Relaxed structures: P63/mmc Zr(0001) on P-3m1 La2O3(0001)

13 cells of Zr(0001) on 9 of La2O3(0001), with [2-750] along [11-20]; the film is strained by +0.9% and +0.9% in the plane and −0.5% along its normal. The learned potential PET-MAD placed the film on the substrate, for up to three pairs of terminations. DFT then relaxed up to 6 Å on each side of the interface, with the rest of the substrate held and the rest of the film rigid, and the same atoms of each slab alone.

The strained slab of P63/mmc Zr(0001) alone (Zr65), relaxed in r2SCAN+rVV10:
65
Lattice="11.7723 0 0 -5.8861 10.1951 0 0 0 23.04" pbc="T T F"
Zr 4.661 0.474 6.521
Zr 7.83 1.258 6.521
Zr -0.772 2.042 6.521
Zr 2.397 2.827 6.521
Zr 5.566 3.611 6.521
Zr 8.736 4.395 6.521
Zr 0.133 5.179 6.521
Zr 3.302 5.964 6.521
Zr 6.472 6.748 6.521
Zr -2.131 7.532 6.521
Zr 1.039 8.316 6.521
Zr 4.208 9.101 6.521
Zr -4.395 9.885 6.521
Zr 11.451 0.208 8.913
Zr 2.848 0.992 8.913
Zr 6.018 1.776 8.913
Zr 9.187 2.561 8.913
Zr 0.584 3.345 8.913
Zr 3.754 4.129 8.913
Zr 6.923 4.913 8.913
Zr -1.68 5.697 8.913
Zr 1.49 6.482 8.913
Zr 4.659 7.266 8.913
Zr -3.944 8.05 8.913
Zr -0.774 8.835 8.913
Zr 2.395 9.619 8.913
Zr 4.649 0.468 11.515
Zr 7.819 1.252 11.515
Zr -0.784 2.037 11.515
Zr 2.385 2.821 11.515
Zr 5.555 3.605 11.515
Zr 8.724 4.389 11.515
Zr 0.121 5.174 11.515
Zr 3.291 5.958 11.515
Zr 6.46 6.742 11.515
Zr -2.143 7.526 11.515
Zr 1.027 8.311 11.515
Zr 4.196 9.095 11.515
Zr -4.407 9.879 11.515
Zr 11.441 0.209 14.114
Zr 2.839 0.993 14.114
Zr 6.008 1.777 14.114
Zr 9.178 2.561 14.114
Zr 0.575 3.346 14.114
Zr 3.744 4.13 14.114
Zr 6.914 4.914 14.114
Zr -1.689 5.698 14.114
Zr 1.48 6.483 14.114
Zr 4.65 7.267 14.114
Zr -3.953 8.051 14.114
Zr -0.784 8.835 14.114
Zr 2.386 9.62 14.114
Zr 4.642 0.466 16.53
Zr 7.811 1.25 16.53
Zr -0.792 2.035 16.53
Zr 2.378 2.819 16.53
Zr 5.547 3.603 16.53
Zr 8.717 4.387 16.53
Zr 0.114 5.172 16.53
Zr 3.283 5.956 16.53
Zr 6.453 6.74 16.53
Zr -2.15 7.524 16.53
Zr 1.02 8.309 16.53
Zr 4.189 9.093 16.53
Zr -4.414 9.877 16.53
